Relaxed point defects in WCu2Te4 (I-42m)

Each is one defect in a periodic cell, named by the atoms that it adds and removes. Nearby atoms may have rearranged, and its site needn't be the most stable one. Unless it was free, the lattice is the bulk crystal's, which may come from another functional.

One Cu vacancy (Cu17Te36W9), relaxed in r2SCAN:
62
Lattice="0 0 12.2624 8.6759 8.6759 -6.1312 -8.6759 8.6759 6.1312" pbc="T T T"
Te 4.355 7.233 -1.567
W 0 5.829 0
Cu 2.882 5.812 0
W 5.783 5.789 0.005
Cu 0 8.691 0
Cu 5.796 8.678 0.005
W 0 11.568 0
Cu 2.9 11.568 0
Cu 0 14.445 0
W 0 17.307 0
Te 1.402 1.444 1.488
Te -1.402 4.34 1.488
Te 4.332 4.35 1.561
Te 1.452 7.262 1.584
Te -1.444 10.133 1.568
Te 4.355 10.132 1.574
Te 1.444 13.003 1.568
Te -1.452 15.874 1.584
Te -1.447 1.451 4.56
Te -4.321 4.328 4.557
Te 1.447 4.333 4.56
Te -1.449 7.236 4.552
Te 4.32 7.227 4.564
Te -4.344 10.11 4.57
Te 1.455 10.115 4.568
Te -1.455 13.021 4.568
Te 1.449 15.9 4.552
W -2.883 2.892 6.131
Cu 0 2.892 6.131
W 2.883 2.892 6.131
Cu -2.88 5.782 6.127
Cu 2.88 5.782 6.136
Cu -5.793 8.648 6.132
Cu 5.793 8.648 6.131
W -2.893 8.671 6.126
Cu 0 8.67 6.131
W 2.893 8.671 6.136
Cu -2.901 11.568 6.131
Cu 2.901 11.568 6.131
Cu 0 14.466 6.131
Te 1.447 1.451 7.702
Te -1.447 4.333 7.702
Te 4.321 4.328 7.705
Te -4.32 7.227 7.698
Te 1.449 7.236 7.71
Te -1.455 10.115 7.694
Te 4.344 10.11 7.692
Te 1.455 13.021 7.694
Te -1.449 15.9 7.71
Te -4.332 4.35 10.702
Te -1.452 7.262 10.679
Te -4.355 10.132 10.689
Te 1.444 10.133 10.695
Te -1.444 13.003 10.695
Te 1.452 15.874 10.679
Te -1.402 1.444 10.774
Te 1.402 4.34 10.774
W -5.783 5.789 12.257
Cu -2.882 5.812 12.263
Cu -5.796 8.678 12.258
Cu -2.9 11.568 12.262
Te -4.355 7.233 13.83
